Relaxed point defects in O7Mg6 (P-3m1)

Each is one defect in a periodic cell, named by the atoms that it adds and removes. Nearby atoms may have rearranged, and its site needn't be the most stable one. Unless it was free, the lattice is the bulk crystal's, which may come from another functional.

One interstitial O atom (Mg54O64, charge +1, atomic moments summing to 0.9 μB), loosely relaxed in r2SCAN:
118
Lattice="9.0228 0 0 4.5114 7.814 0 0 0 15.6154" pbc="T T T"
O 13.095 7.544 0.226
O 3.137 0.022 0.739
O 6.03 0.018 0.72
O 4.55 2.628 0.724
O 7.564 2.604 0.728
O 1.587 2.701 0.737
O 3.028 5.207 0.719
O 6.039 5.248 0.727
O 9.048 5.221 0.734
O 0.617 0.355 0.873
Mg 6.046 1.748 1.763
Mg 3.044 1.754 1.785
Mg 4.54 4.361 1.763
Mg 7.541 4.353 1.762
Mg 10.558 4.383 1.791
Mg 12.016 6.937 1.832
Mg 9.078 6.95 1.786
Mg 9.072 1.859 1.887
Mg 6.152 6.927 1.884
O 4.56 0.881 2.983
O 7.561 0.884 2.963
O 3.045 3.506 2.982
O 6.049 3.491 2.97
O 9.053 3.514 3.001
O 4.547 6.105 2.962
O 7.572 6.08 3.001
O 10.559 6.095 2.989
O 1.604 0.926 3.073
Mg 0.047 0.025 4.209
Mg 3.058 0.035 4.24
Mg 6.045 0.025 4.219
Mg 1.561 2.629 4.24
Mg 4.544 2.621 4.203
Mg 7.537 2.626 4.224
Mg 3.044 5.221 4.219
Mg 6.044 5.214 4.223
Mg 9.048 5.222 4.219
O 3.053 1.762 5.425
O 6.043 1.755 5.397
O 9.047 1.755 5.398
O 4.541 4.354 5.395
O 7.539 4.352 5.401
O 10.555 4.359 5.401
O 6.044 6.955 5.4
O 9.053 6.96 5.4
O 12.06 6.961 5.389
Mg 1.525 0.879 6.615
Mg 4.536 0.881 6.619
Mg 7.543 0.879 6.608
Mg 3.033 3.486 6.62
Mg 6.034 3.484 6.619
Mg 9.041 3.482 6.612
Mg 4.533 6.09 6.609
Mg 7.537 6.087 6.611
Mg 10.547 6.089 6.611
O 0.015 0.007 7.805
O 3.02 0.007 7.808
O 6.031 0.01 7.804
O 1.517 2.611 7.808
O 4.527 2.612 7.813
O 7.534 2.61 7.805
O 3.023 5.217 7.804
O 6.029 5.22 7.806
O 9.033 5.214 7.799
Mg 3.012 1.739 9.014
Mg 6.025 1.744 9.008
Mg 9.03 1.74 9.008
Mg 4.523 4.345 9.006
Mg 7.527 4.345 8.999
Mg 10.528 4.341 9.001
Mg 9.025 6.946 9.001
Mg 12.037 6.949 9.002
Mg 6.023 6.95 9.01
O 1.503 0.868 10.219
O 4.509 0.869 10.218
O 7.516 0.872 10.209
O 3.007 3.47 10.218
O 6.019 3.476 10.216
O 9.021 3.479 10.211
O 4.514 6.071 10.208
O 7.525 6.073 10.21
O 10.511 6.067 10.19
Mg 4.506 2.6 11.411
Mg 7.519 2.616 11.388
Mg 10.516 2.601 11.41
Mg 6.027 5.205 11.389
Mg 9.019 5.207 11.411
Mg 12.003 5.201 11.379
Mg 7.511 7.807 11.41
Mg 10.505 7.794 11.379
Mg 13.525 7.807 11.4
O 11.964 6.907 12.543
O 5.987 1.744 12.621
O 9.009 1.755 12.61
O 4.504 4.313 12.62
O 7.51 4.335 12.643
O 10.518 4.33 12.639
O 6.026 6.924 12.609
O 9.009 6.943 12.639
O 2.989 1.726 12.653
Mg 7.421 0.901 13.722
Mg 4.492 5.979 13.719
Mg 4.484 0.857 13.846
Mg 2.989 3.456 13.842
Mg 6.016 3.472 13.848
Mg 9.017 3.47 13.842
Mg 7.514 6.074 13.844
Mg 10.517 6.073 13.829
Mg 1.495 0.862 13.859
O 13.385 7.73 14.492
O 4.504 2.599 14.888
O 7.522 2.577 14.888
O 10.51 2.603 14.915
O 5.992 5.223 14.887
O 9.016 5.203 14.895
O 12.014 5.193 14.883
O 7.506 7.798 14.914
O 10.506 7.806 14.883

One interstitial O atom (Mg54O64, charge -1, atomic moments summing to 0.9 μB), loosely relaxed in r2SCAN:
118
Lattice="9.0228 0 0 4.5114 7.814 0 0 0 15.6154" pbc="T T T"
O 3.005 0.001 0.732
O 1.502 2.603 0.732
O 4.509 2.603 0.732
O 7.517 2.611 0.734
O 6.019 5.205 0.734
O 9.016 5.206 0.735
O 12.029 5.23 0.693
O 10.544 7.802 0.695
O 13.513 7.802 0.695
Mg 6.021 1.716 1.723
Mg 9.013 1.716 1.723
Mg 4.496 4.358 1.722
Mg 10.539 4.358 1.722
Mg 5.993 6.949 1.723
Mg 9.042 6.949 1.723
Mg 3.006 1.737 1.835
Mg 7.518 4.341 1.768
Mg 12.029 6.944 1.753
O 1.38 0.797 2.849
O 4.635 0.796 2.85
O 3.006 3.619 2.848
O 7.518 0.871 2.973
O 6.032 3.484 2.974
O 9.005 3.484 2.974
O 4.515 6.076 2.974
O 7.518 6.058 2.974
O 10.523 6.077 2.975
Mg 4.595 2.652 4.138
Mg 10.439 2.653 4.138
Mg 7.518 7.719 4.142
Mg 0.006 0.005 4.165
Mg 6.01 0.005 4.166
Mg 7.518 2.6 4.199
Mg 3.009 5.203 4.165
Mg 6.012 5.211 4.202
Mg 9.025 5.213 4.201
O 3.006 1.74 4.456
O 6.024 1.737 5.411
O 9.014 1.737 5.411
O 4.514 4.345 5.41
O 7.52 4.339 5.422
O 10.524 4.348 5.408
O 6.01 6.941 5.41
O 9.029 6.941 5.411
O 12.03 6.946 5.406
O 3.01 1.733 6.362
Mg 7.52 0.876 6.62
Mg 4.519 6.072 6.617
Mg 10.521 6.071 6.618
Mg 1.418 0.82 6.68
Mg 4.6 0.82 6.681
Mg 6.006 3.469 6.656
Mg 9.034 3.469 6.654
Mg 3.007 3.569 6.678
Mg 7.518 6.088 6.652
O 7.522 2.607 7.842
O 6.017 5.21 7.845
O 9.02 5.21 7.845
O 12.032 5.232 7.843
O 10.548 7.8 7.841
O 13.514 7.8 7.843
O 4.635 2.675 7.98
O 10.404 2.673 7.977
O 7.521 7.669 7.978
Mg 3.008 1.733 8.944
Mg 12.03 6.945 9.037
Mg 6.035 1.75 9.067
Mg 9.008 1.751 9.068
Mg 4.533 4.348 9.07
Mg 7.519 4.34 9.059
Mg 10.507 4.346 9.066
Mg 6.023 6.927 9.07
Mg 9.018 6.926 9.071
O 1.493 0.864 10.267
O 4.524 0.866 10.265
O 7.521 0.867 10.253
O 3.007 3.482 10.262
O 6.034 3.481 10.296
O 9.006 3.484 10.295
O 4.513 6.081 10.252
O 7.52 6.053 10.297
O 10.528 6.075 10.252
Mg 0.003 0.002 11.449
Mg 3.01 0.006 11.437
Mg 6.014 0 11.444
Mg 1.51 2.602 11.441
Mg 4.506 2.603 11.442
Mg 3.01 5.206 11.443
Mg 7.522 2.614 11.462
Mg 6.024 5.204 11.461
Mg 9.015 5.204 11.463
O 12.03 6.945 12.631
O 3.008 1.735 12.654
O 6.019 1.737 12.655
O 9.022 1.739 12.658
O 4.515 4.344 12.657
O 7.519 4.341 12.68
O 10.527 4.343 12.656
O 6.019 6.944 12.657
O 9.024 6.944 12.656
Mg 1.507 0.87 13.875
Mg 4.511 0.871 13.875
Mg 7.521 0.869 13.859
Mg 3.01 3.471 13.875
Mg 6.017 3.473 13.878
Mg 9.025 3.475 13.878
Mg 4.515 6.079 13.858
Mg 7.522 6.078 13.879
Mg 10.527 6.078 13.859
O 12.033 5.225 14.846
O 10.541 7.808 14.848
O 13.525 7.809 14.848
O 3.01 0 14.88
O 1.505 2.607 14.88
O 4.515 2.607 14.881
O 7.522 2.603 14.885
O 6.015 5.212 14.886
O 9.028 5.212 14.886

Mg in place of one O atom (Mg55O62, charge +2), loosely relaxed in r2SCAN:
117
Lattice="9.0228 0 0 4.5114 7.814 0 0 0 15.6154" pbc="T T T"
O 5.995 0.006 0.719
O 1.5 2.57 0.721
O 4.505 2.609 0.727
O 7.505 2.616 0.72
O 3.037 5.229 0.718
O 8.999 5.224 0.734
O 6.003 5.279 0.795
O 7.452 7.793 0.795
Mg 6.008 1.74 1.737
Mg 9.006 1.785 1.738
Mg 10.531 4.342 1.74
Mg 11.987 6.942 1.725
Mg 3.021 1.771 1.785
Mg 4.489 4.315 1.784
Mg 7.551 4.311 1.791
Mg 9.065 6.934 1.793
Mg 6.124 6.885 2.306
O 7.561 0.846 2.89
O 4.499 6.098 2.95
O 1.487 0.874 2.954
O 4.509 0.861 2.978
O 3.009 3.475 2.978
O 6.023 3.485 2.975
O 9.033 3.466 2.976
O 10.54 6.077 2.974
O 7.603 6.032 3.059
Mg 8.979 0.028 4.249
Mg 4.52 2.603 4.208
Mg 7.53 2.602 4.204
Mg 10.524 2.616 4.208
Mg 9.055 5.194 4.234
Mg 12.02 5.21 4.206
Mg 10.536 7.808 4.203
Mg 3.088 0.027 4.306
Mg 6.035 5.126 4.306
O 3.011 1.743 5.392
O 6.026 1.732 5.376
O 9.021 1.736 5.386
O 4.509 4.339 5.392
O 7.53 4.324 5.414
O 10.533 4.339 5.394
O 6.022 6.942 5.359
O 9.044 6.95 5.415
O 12.033 6.952 5.385
Mg 1.5 0.875 6.618
Mg 4.522 0.877 6.633
Mg 7.511 0.875 6.623
Mg 3.004 3.476 6.615
Mg 6.016 3.461 6.633
Mg 9.02 3.474 6.62
Mg 4.504 6.081 6.62
Mg 7.526 6.074 6.632
Mg 10.528 6.082 6.62
O 2.999 0.005 7.805
O 6.009 0.009 7.808
O 9.019 0.005 7.802
O 4.508 2.61 7.806
O 7.512 2.608 7.807
O 10.517 2.605 7.806
O 6.007 5.217 7.806
O 9.015 5.216 7.812
O 12.026 5.217 7.805
Mg 2.996 1.745 9.006
Mg 6.008 1.745 9.017
Mg 9.004 1.747 9.011
Mg 7.505 4.347 9.013
Mg 4.498 4.351 9.009
Mg 10.513 4.35 8.996
Mg 6.002 6.955 9.013
Mg 9.012 6.956 9.013
Mg 12.015 6.957 9.008
O 1.482 0.876 10.234
O 4.494 0.883 10.217
O 7.498 0.879 10.218
O 2.987 3.484 10.215
O 5.995 3.485 10.219
O 9.005 3.486 10.214
O 4.496 6.097 10.234
O 7.491 6.094 10.239
O 10.508 6.088 10.213
Mg 2.998 0.031 11.392
Mg 5.996 0.021 11.416
Mg 8.973 0.031 11.392
Mg 4.491 2.62 11.401
Mg 7.492 2.611 11.414
Mg 10.5 2.64 11.387
Mg 5.983 5.207 11.396
Mg 9.019 5.213 11.379
Mg 11.99 5.216 11.385
O 2.978 1.753 12.632
O 5.987 1.755 12.634
O 8.977 1.768 12.624
O 4.481 4.361 12.634
O 7.488 4.352 12.624
O 10.499 4.36 12.637
O 8.995 6.968 12.625
O 11.983 6.969 12.623
O 5.979 6.97 12.744
Mg 1.413 1.007 13.72
Mg 7.588 6.037 13.697
Mg 4.349 6.093 13.728
Mg 4.506 0.911 13.821
Mg 2.98 3.489 13.849
Mg 5.98 3.461 13.821
Mg 7.518 0.871 13.928
Mg 8.992 3.5 13.853
Mg 10.487 6.096 13.853
O 2.987 0.018 14.886
O 5.954 0.014 14.873
O 4.481 2.627 14.878
O 10.503 2.632 14.875
O 7.482 2.654 14.874
O 5.992 5.221 14.887
O 8.98 5.236 14.883
O 11.99 5.215 14.872
O 8.911 0.055 15.122
Mg 5.92 7.003 15.514

Mg in place of one O atom (Mg55O62, charge +4), relaxed in r2SCAN:
117
Lattice="9.0228 0 0 4.5114 7.814 0 0 0 15.6154" pbc="T T T"
O 7.395 2.639 0.691
O 5.982 5.085 0.691
O 0.036 0.021 0.796
O 5.979 0.005 0.76
O 4.465 2.578 0.778
O 2.993 5.175 0.76
O 8.99 5.19 0.754
O 2.97 0.048 0.863
O 1.526 2.548 0.863
Mg 8.827 1.812 1.642
Mg 5.982 6.738 1.642
Mg 6.019 1.72 1.797
Mg 7.492 4.326 1.755
Mg 4.499 4.353 1.797
Mg 10.498 4.375 1.798
Mg 9.038 6.904 1.798
Mg 12.014 6.936 1.758
Mg 3.156 1.82 2.136
O 7.566 0.862 2.978
O 9.048 3.409 2.978
O 5.993 3.46 2.982
O 4.529 6.121 2.978
O 7.476 6.131 2.977
O 10.515 6.071 3.013
O 4.494 0.831 3.054
O 2.966 3.475 3.053
Mg 7.517 2.596 4.232
Mg 6.008 5.212 4.232
Mg 4.556 2.631 4.324
Mg 9.022 5.209 4.257
Mg 12.011 5.222 4.264
Mg 13.395 7.734 4.328
Mg 10.529 7.791 4.264
Mg 10.48 2.768 4.383
Mg 7.637 7.69 4.384
O 2.955 1.706 5.303
O 9.044 1.711 5.343
O 6.002 6.977 5.342
O 6.018 1.722 5.411
O 7.521 4.342 5.388
O 4.501 4.351 5.411
O 12.001 6.928 5.438
O 10.513 4.377 5.453
O 9.048 6.916 5.453
Mg 1.49 0.86 6.631
Mg 4.529 0.854 6.684
Mg 7.499 0.866 6.668
Mg 3.005 3.494 6.683
Mg 6.019 3.475 6.652
Mg 9 3.488 6.682
Mg 7.521 6.049 6.682
Mg 4.5 6.06 6.67
Mg 10.517 6.072 6.677
O 1.499 2.596 7.804
O 4.496 2.595 7.807
O 7.515 2.599 7.81
O 6.01 5.208 7.809
O 9.012 5.203 7.84
O 12.024 5.203 7.839
O 7.509 7.813 7.804
O 10.519 7.811 7.839
O 13.53 7.812 7.805
Mg 2.993 1.727 9.033
Mg 6.009 1.732 9.033
Mg 9.017 1.73 9.024
Mg 4.505 4.338 9.033
Mg 7.512 4.336 9.042
Mg 10.514 4.336 9.04
Mg 6.006 6.943 9.024
Mg 9.013 6.937 9.04
Mg 12.024 6.941 9.023
O 7.512 0.86 10.225
O 6.006 3.467 10.218
O 9.014 3.463 10.228
O 4.502 6.075 10.225
O 7.506 6.075 10.228
O 10.519 6.073 10.237
O 1.501 0.866 10.257
O 4.489 0.865 10.259
O 2.994 3.454 10.258
Mg 4.527 2.613 11.385
Mg 7.511 2.598 11.402
Mg 10.486 2.612 11.398
Mg 6.006 5.206 11.402
Mg 9.01 5.202 11.409
Mg 12.02 5.231 11.387
Mg 7.505 7.774 11.398
Mg 10.541 7.794 11.388
Mg 13.499 7.793 11.384
O 6.012 1.734 12.622
O 8.994 1.737 12.644
O 4.509 4.34 12.622
O 7.509 4.335 12.625
O 10.495 4.339 12.648
O 6.001 6.92 12.644
O 9.006 6.919 12.648
O 12.022 6.94 12.671
O 2.986 1.724 12.835
Mg 1.356 0.783 13.677
Mg 4.633 0.785 13.675
Mg 2.997 3.619 13.67
Mg 6.035 3.484 13.792
Mg 8.97 3.495 13.823
Mg 7.512 6.021 13.823
Mg 7.502 0.854 13.861
Mg 4.491 6.069 13.861
Mg 10.515 6.07 13.882
O 0.009 0.004 14.937
O 5.993 0.002 14.91
O 4.539 2.618 14.883
O 7.492 2.599 14.854
O 10.437 2.596 14.947
O 2.999 5.184 14.909
O 5.998 5.188 14.854
O 9.008 5.201 14.904
O 7.471 7.744 14.946
Mg 2.986 1.727 15.408

Mg in place of one O atom (Mg55O62, charge -2), loosely relaxed in r2SCAN:
117
Lattice="9.0228 0 0 4.5114 7.814 0 0 0 15.6154" pbc="T T T"
O 10.532 2.738 0.161
O 6.012 0.035 0.728
O 4.527 2.639 0.748
O 7.508 2.635 0.75
O 9.008 5.258 0.732
O 12.04 5.258 0.731
O 6.014 5.256 0.761
O 4.627 7.768 1.237
O 7.395 7.774 1.242
Mg 10.524 4.27 1.577
Mg 2.956 1.768 1.683
Mg 9.067 1.754 1.707
Mg 6.015 1.749 1.798
Mg 4.509 4.387 1.777
Mg 7.517 4.385 1.777
Mg 8.998 7.002 1.765
Mg 12.049 7.001 1.769
Mg 6.012 6.949 2.237
O 2.985 3.483 2.941
O 9.042 3.483 2.943
O 6.015 3.494 3.006
O 10.524 6.112 2.994
O 4.58 0.927 3.083
O 7.451 0.928 3.087
O 1.492 0.963 3.243
O 4.512 5.982 3.168
O 7.514 5.98 3.169
Mg 6.014 0.034 4.208
Mg 3.053 0.065 4.212
Mg 8.974 0.063 4.224
Mg 4.511 2.618 4.192
Mg 7.517 2.619 4.195
Mg 10.526 2.648 4.197
Mg 9.044 5.218 4.176
Mg 12.007 5.217 4.176
Mg 6.014 5.162 4.285
O 4.507 4.325 5.446
O 7.521 4.325 5.446
O 10.526 4.36 5.391
O 9.037 6.971 5.432
O 12.015 6.972 5.434
O 3.029 1.78 5.454
O 6.016 1.768 5.464
O 8.997 1.781 5.459
O 6.013 6.953 5.458
Mg 1.504 0.889 6.59
Mg 4.515 0.9 6.612
Mg 7.514 0.899 6.618
Mg 3.013 3.489 6.601
Mg 6.015 3.474 6.628
Mg 9.016 3.491 6.601
Mg 4.504 6.099 6.594
Mg 7.525 6.1 6.593
Mg 10.528 6.102 6.589
O 3.016 0.025 7.805
O 6.014 0.022 7.816
O 9.017 0.025 7.808
O 4.512 2.626 7.835
O 7.519 2.627 7.834
O 10.525 2.636 7.798
O 6.015 5.223 7.802
O 9.033 5.228 7.78
O 12.024 5.226 7.782
Mg 3.006 1.763 9.006
Mg 6.018 1.761 9.025
Mg 9.024 1.763 9.009
Mg 4.505 4.367 8.996
Mg 7.528 4.367 8.994
Mg 10.529 4.374 8.983
Mg 6.018 6.97 8.994
Mg 9.031 6.954 8.992
Mg 12.023 6.954 8.991
O 4.486 6.085 10.137
O 7.549 6.081 10.137
O 1.506 0.913 10.16
O 4.522 0.895 10.192
O 7.512 0.89 10.196
O 3.005 3.523 10.176
O 6.017 3.494 10.205
O 9.03 3.526 10.174
O 10.529 6.073 10.166
Mg 7.57 7.806 11.349
Mg 6.015 0.007 11.404
Mg 4.51 2.66 11.444
Mg 7.528 2.659 11.441
Mg 10.528 2.705 11.37
Mg 6.016 5.216 11.357
Mg 9.033 5.206 11.424
Mg 12.027 5.206 11.422
Mg 13.491 7.807 11.357
O 6.024 6.905 12.318
O 2.991 1.9 12.507
O 9.046 1.9 12.508
O 9.091 6.92 12.514
O 11.965 6.918 12.514
O 6.02 1.766 12.623
O 4.536 4.389 12.604
O 7.498 4.388 12.603
O 10.532 4.33 12.715
Mg 1.51 0.84 13.349
Mg 4.465 6.131 13.738
Mg 7.57 6.131 13.738
Mg 10.528 6.109 13.841
Mg 4.498 0.894 13.854
Mg 7.54 0.892 13.858
Mg 6.019 3.57 13.864
Mg 2.918 3.414 14.068
Mg 9.124 3.414 14.071
O 0.112 0.088 14.343
O 2.906 0.088 14.352
O 6.019 0.027 14.871
O 4.549 2.654 14.893
O 7.49 2.654 14.894
O 9.016 5.24 14.876
O 12.043 5.241 14.876
O 6.017 5.361 14.893
Mg 6.015 7.615 15.581

Mg in place of one O atom (Mg55O62, charge +1, atomic moments summing to 0.9 μB), loosely relaxed in r2SCAN:
117
Lattice="9.0228 0 0 4.5114 7.814 0 0 0 15.6154" pbc="T T T"
O 5.991 0.002 0.722
O 4.492 2.605 0.729
O 7.503 2.608 0.73
O 10.504 2.576 0.723
O 8.982 5.222 0.73
O 12.031 5.226 0.722
O 5.97 5.278 0.775
O 7.362 7.752 1.102
Mg 5.992 1.737 1.746
Mg 10.508 4.343 1.737
Mg 11.97 6.93 1.743
Mg 3.001 1.738 1.781
Mg 9.006 1.789 1.77
Mg 4.477 4.32 1.771
Mg 7.52 4.329 1.789
Mg 9.006 6.955 1.783
Mg 6.113 6.911 2.333
O 7.545 0.846 2.904
O 4.534 0.882 3.03
O 2.996 3.475 2.98
O 6.009 3.481 2.982
O 9.016 3.473 2.987
O 4.48 6.096 2.965
O 10.519 6.076 2.982
O 1.421 0.9 3.061
O 7.556 5.99 3.134
Mg 4.512 2.602 4.206
Mg 7.518 2.608 4.208
Mg 10.514 2.614 4.216
Mg 9.039 5.193 4.235
Mg 12.016 5.209 4.202
Mg 10.521 7.812 4.204
Mg 3.077 0.032 4.309
Mg 8.969 0.039 4.263
Mg 6.033 5.127 4.307
O 3.009 1.747 5.412
O 6.024 1.738 5.393
O 9 1.744 5.414
O 4.507 4.338 5.397
O 7.519 4.316 5.438
O 10.525 4.341 5.397
O 6.007 6.941 5.39
O 9.036 6.949 5.43
O 12.024 6.956 5.389
Mg 1.495 0.876 6.621
Mg 4.521 0.878 6.634
Mg 7.504 0.88 6.629
Mg 3.003 3.477 6.611
Mg 6.015 3.46 6.639
Mg 9.011 3.471 6.625
Mg 4.5 6.081 6.619
Mg 7.52 6.076 6.634
Mg 10.526 6.086 6.615
O 2.999 0.008 7.805
O 6.01 0.009 7.81
O 9.015 0.007 7.802
O 4.507 2.611 7.807
O 7.509 2.607 7.823
O 10.517 2.611 7.802
O 6.004 5.215 7.805
O 9.02 5.215 7.808
O 12.023 5.216 7.793
Mg 2.996 1.749 9.009
Mg 6.008 1.744 9.025
Mg 9.009 1.747 9.014
Mg 7.508 4.348 9.015
Mg 10.521 4.35 8.997
Mg 4.498 4.353 9.008
Mg 6.005 6.954 9.011
Mg 9.015 6.955 9.014
Mg 12.019 6.953 9.008
O 1.484 0.881 10.209
O 4.501 0.885 10.202
O 7.507 0.878 10.216
O 2.996 3.494 10.197
O 6 3.485 10.216
O 9.01 3.487 10.209
O 4.493 6.089 10.205
O 7.504 6.085 10.211
O 10.524 6.082 10.192
Mg 3.001 0.026 11.384
Mg 6.009 0.015 11.414
Mg 8.99 0.014 11.393
Mg 4.495 2.624 11.405
Mg 7.499 2.609 11.425
Mg 10.513 2.643 11.381
Mg 5.984 5.217 11.395
Mg 9.035 5.215 11.372
Mg 12.007 5.22 11.399
O 2.983 1.798 12.565
O 5.997 1.754 12.629
O 8.993 1.768 12.614
O 7.502 4.348 12.616
O 4.491 4.364 12.632
O 10.506 4.357 12.628
O 5.967 6.941 12.604
O 9.046 6.939 12.558
O 11.998 6.964 12.619
Mg 1.444 0.98 13.699
Mg 7.605 6.06 13.66
Mg 4.508 0.903 13.815
Mg 2.992 3.486 13.844
Mg 5.991 3.472 13.829
Mg 4.395 6.122 13.772
Mg 10.503 6.095 13.846
Mg 7.556 0.852 13.937
Mg 9.003 3.496 13.855
O 2.963 0.007 14.549
O 5.976 0.014 14.873
O 4.495 2.628 14.878
O 7.493 2.641 14.88
O 10.509 2.628 14.873
O 6.003 5.246 14.878
O 8.992 5.232 14.876
O 12.001 5.213 14.873
O 8.988 0.004 15.061
Mg 6.093 7.074 15.54

O in place of one Mg atom (Mg53O64, charge -2), loosely relaxed in r2SCAN:
117
Lattice="9.0228 0 0 4.5114 7.814 0 0 0 15.6154" pbc="T T T"
O 3.155 0.06 0.677
O 1.513 2.602 0.719
O 4.56 2.583 0.683
O 7.563 2.599 0.729
O 3.043 5.223 0.726
O 6.061 5.242 0.744
O 9.048 5.219 0.74
O 4.581 7.78 0.709
O 10.605 7.801 0.729
Mg 4.546 4.268 1.677
Mg 6.185 7.064 1.678
Mg 6.037 1.735 1.755
Mg 3.058 1.784 1.755
Mg 7.549 4.329 1.792
Mg 10.557 4.339 1.792
Mg 9.095 6.961 1.793
Mg 9.049 1.655 1.874
Mg 12.127 6.991 1.886
O 1.686 1.026 2.884
O 7.391 0.965 2.917
O 4.528 0.883 2.968
O 3 3.459 2.981
O 6.019 3.501 2.959
O 9.025 3.485 2.993
O 4.222 5.613 3
O 7.553 6.086 2.957
O 10.5 6.078 3.006
O 4.892 6.959 3.092
Mg 2.907 0.014 4.184
Mg 6.078 0.016 4.197
Mg 10.48 2.537 4.198
Mg 4.505 2.623 4.177
Mg 7.541 2.556 4.193
Mg 8.986 5.223 4.211
Mg 5.952 5.321 4.19
Mg 11.909 5.194 4.314
O 2.998 1.747 5.429
O 6.001 1.749 5.421
O 10.49 4.33 5.443
O 7.499 4.351 5.411
O 9.009 6.954 5.42
O 9.009 1.855 5.491
O 4.485 4.332 5.453
O 6.125 6.888 5.531
O 11.897 6.876 5.506
Mg 1.445 0.841 6.516
Mg 7.557 0.841 6.506
Mg 4.499 6.139 6.513
Mg 4.497 0.866 6.585
Mg 2.989 3.466 6.621
Mg 6.008 3.489 6.589
Mg 9.001 3.485 6.609
Mg 7.525 6.075 6.618
Mg 10.486 6.086 6.634
O 9.009 0.006 7.828
O 4.499 2.609 7.843
O 7.5 2.623 7.849
O 3.012 0.012 7.861
O 5.99 0.01 7.853
O 10.521 2.616 7.857
O 6.008 5.203 7.861
O 9.009 5.216 7.851
O 12.011 5.204 7.862
Mg 2.992 1.737 9.003
Mg 6.012 1.74 8.993
Mg 9.011 1.743 8.99
Mg 7.502 4.347 9.018
Mg 10.52 4.345 9.02
Mg 4.503 4.357 9
Mg 6.007 6.954 8.99
Mg 9.012 6.964 9.023
Mg 12.02 6.956 8.992
O 1.489 0.876 10.239
O 4.505 0.881 10.249
O 7.515 0.878 10.237
O 3.001 3.483 10.247
O 6.008 3.481 10.248
O 9.013 3.485 10.244
O 4.503 6.095 10.239
O 7.513 6.087 10.249
O 10.518 6.087 10.245
Mg 2.997 0.014 11.425
Mg 6.015 0.012 11.424
Mg 9.015 0.014 11.427
Mg 4.505 2.619 11.422
Mg 7.515 2.613 11.428
Mg 10.518 2.616 11.424
Mg 6.005 5.226 11.424
Mg 9.019 5.22 11.432
Mg 12.027 5.225 11.427
O 3.002 1.755 12.631
O 6.012 1.751 12.637
O 9.017 1.755 12.636
O 4.511 4.362 12.643
O 7.512 4.359 12.645
O 10.521 4.358 12.641
O 6.015 6.959 12.639
O 9.021 6.956 12.636
O 12.024 6.961 12.637
Mg 1.495 0.9 13.865
Mg 4.511 0.879 13.85
Mg 7.504 0.895 13.882
Mg 2.998 3.5 13.86
Mg 6.015 3.499 13.864
Mg 9.018 3.492 13.882
Mg 4.498 6.112 13.879
Mg 7.516 6.088 13.867
Mg 10.52 6.096 13.88
O 3.006 0.016 14.838
O 4.507 2.618 14.84
O 6.002 0.013 14.877
O 9.013 0.044 14.854
O 7.511 2.639 14.875
O 10.528 2.638 14.863
O 6.001 5.238 14.888
O 9.016 5.23 14.886
O 12.02 5.231 14.87

O in place of one Mg atom (Mg53O64, charge -4), loosely relaxed in r2SCAN:
117
Lattice="9.0228 0 0 4.5114 7.814 0 0 0 15.6154" pbc="T T T"
O 6.777 2.962 0.199
O 1.611 2.51 0.633
O 2.972 0.022 0.665
O 4.495 2.63 0.743
O 9.008 5.127 0.699
O 11.983 5.274 0.746
O 5.983 5.439 0.709
O 10.3 7.737 0.76
O 8.198 0.785 1.091
Mg 5.524 7.762 1.094
Mg 6.27 1.671 1.705
Mg 7.527 4.18 1.667
Mg 10.459 4.192 1.75
Mg 4.539 4.417 1.701
Mg 3.051 1.718 1.77
Mg 8.845 6.848 1.788
O 8.376 2.094 1.867
Mg 11.852 6.975 1.947
O 1.576 0.795 2.976
O 4.446 0.81 3.025
O 3.014 3.436 2.991
O 6.012 3.435 2.956
O 4.397 6.027 3.004
O 10.46 6.026 3.04
O 7.567 5.996 3.078
O 9.104 3.668 3.164
O 7.266 0.614 3.345
Mg 7.652 2.473 3.923
Mg 4.502 7.789 4.046
Mg 1.468 2.542 4.075
Mg 4.533 2.553 4.147
Mg 6.023 5.203 4.081
Mg 7.446 7.742 4.118
Mg 8.995 5.211 4.24
Mg 11.981 5.172 4.187
Mg 10.363 7.731 4.282
O 2.983 1.704 5.425
O 9.023 1.695 5.387
O 4.506 4.3 5.409
O 5.988 6.913 5.415
O 5.933 1.704 5.495
O 7.5 4.323 5.467
O 10.541 4.316 5.484
O 11.996 6.845 5.527
O 8.988 6.907 5.488
Mg 7.502 0.829 6.532
Mg 6.024 3.439 6.547
Mg 1.484 0.84 6.557
Mg 4.477 0.852 6.61
Mg 3.004 3.435 6.574
Mg 9.012 3.432 6.55
Mg 4.505 6.045 6.569
Mg 7.492 6.042 6.592
Mg 10.534 6.028 6.641
O 1.506 2.574 7.821
O 4.51 2.588 7.838
O 7.53 2.573 7.819
O 6.017 5.193 7.825
O 9.033 5.184 7.835
O 4.523 7.795 7.827
O 7.516 7.794 7.819
O 10.529 7.791 7.849
O 3.027 5.17 7.853
Mg 3.02 1.719 9.005
Mg 6.043 1.719 9.018
Mg 9.033 1.72 9.013
Mg 4.534 4.327 9.007
Mg 7.543 4.313 9.01
Mg 10.546 4.32 9.007
Mg 6.03 6.936 9.019
Mg 9.049 6.932 9.017
Mg 12.053 6.935 9.02
O 1.538 0.865 10.189
O 4.542 0.858 10.2
O 7.555 0.858 10.236
O 3.039 3.463 10.209
O 6.045 3.468 10.204
O 9.061 3.469 10.2
O 4.543 6.068 10.207
O 7.568 6.065 10.185
O 10.558 6.068 10.213
Mg 1.557 2.602 11.409
Mg 4.555 2.61 11.432
Mg 3.056 5.213 11.426
Mg 6.072 5.198 11.426
Mg 9.068 5.213 11.419
Mg 7.58 7.81 11.407
Mg 0.032 0.018 11.507
Mg 6.098 0.025 11.493
Mg 7.566 2.571 11.526
O 6.129 6.924 12.514
O 3.075 1.738 12.57
O 5.984 1.783 12.586
O 9.155 1.784 12.572
O 4.558 4.347 12.619
O 7.584 4.375 12.577
O 10.592 4.361 12.596
O 9.094 6.95 12.611
O 12.081 6.883 12.605
Mg 1.619 0.869 13.801
Mg 9.157 3.51 13.814
Mg 4.603 6.085 13.846
Mg 4.64 0.896 13.86
Mg 3.085 3.503 13.855
Mg 7.559 6.081 13.87
Mg 10.61 6.116 13.859
Mg 6.092 3.424 13.966
Mg 7.884 0.8 14.731
O 3.175 0.01 14.825
O 1.627 2.618 14.783
O 7.755 2.673 14.755
O 4.941 7.64 14.828
O 4.472 2.586 14.888
O 3.058 5.238 14.886
O 6.079 5.221 14.853
O 9.102 5.238 14.851
O 10.609 7.81 14.932
